Relaxed crystal structures

Ag6In2H (Fm-3m), relaxed in r2SCAN:
{"group": "Fm-3m", "cell": {"a": 8.442}, "sites": [["H", "4a", 0, 0, 0], ["Ag", "24e", 0.2546, 0, 0], ["In", "8c", 0.25, 0.25, 0.25]]}

Ag5Ge (R32), relaxed in r2SCAN:
{"group": "R32", "cell": {"a": 5.027, "c": 14.236}, "sites": [["Ge", "3a", 0, 0, 0], ["Ag", "6c", 0, 0, 0.3338], ["Ag", "9e", 0.3348, 0, 0.5]]}

Ag5Ge (R32), relaxed in PBEsol:
{"group": "R32", "cell": {"a": 4.969, "c": 14.059}, "sites": [["Ge", "3a", 0, 0, 0], ["Ag", "6c", 0, 0, 0.3331], ["Ag", "9e", 0.3338, 0, 0.5]]}

LaAgH2 (Cmcm), relaxed in r2SCAN:
{"group": "Cmcm", "cell": {"a": 4.454, "b": 12.564, "c": 4.265}, "sites": [["La", "4c", 0, 0.1453, 0.25], ["Ag", "4c", 0, 0.4276, 0.25], ["H", "4c", 0, 0.7438, 0.25], ["H", "4c", 0, 0.9518, 0.25]]}

PdAg15H2 (I4/mmm), relaxed in r2SCAN:
{"group": "I4/mmm", "cell": {"a": 8.264, "c": 8.223}, "sites": [["Pd", "2a", 0, 0, 0], ["Ag", "2b", 0, 0, 0.5], ["Ag", "4c", 0, 0.5, 0], ["Ag", "8h", 0.2495, 0.2495, 0], ["Ag", "16n", 0, 0.2543, 0.2513], ["H", "4e", 0, 0, 0.2064]]}

Au2AgIn (Pmmn), relaxed in r2SCAN:
{"group": "Pmmn", "origin": 2, "cell": {"a": 6.231, "b": 4.772, "c": 4.947}, "sites": [["In", "2a", 0.25, 0.25, 0.3106], ["Ag", "2b", 0.25, 0.75, 0.6858], ["Au", "4f", -0.0018, 0.25, 0.815]]}

Ag3Ga (Pmmn), relaxed in r2SCAN:
{"group": "Pmmn", "origin": 2, "cell": {"a": 5.776, "b": 4.647, "c": 5.04}, "sites": [["Ga", "2a", 0.25, 0.25, 0.3247], ["Ag", "2b", 0.25, 0.75, 0.6555], ["Ag", "4f", -0.0009, 0.25, 0.8346]]}
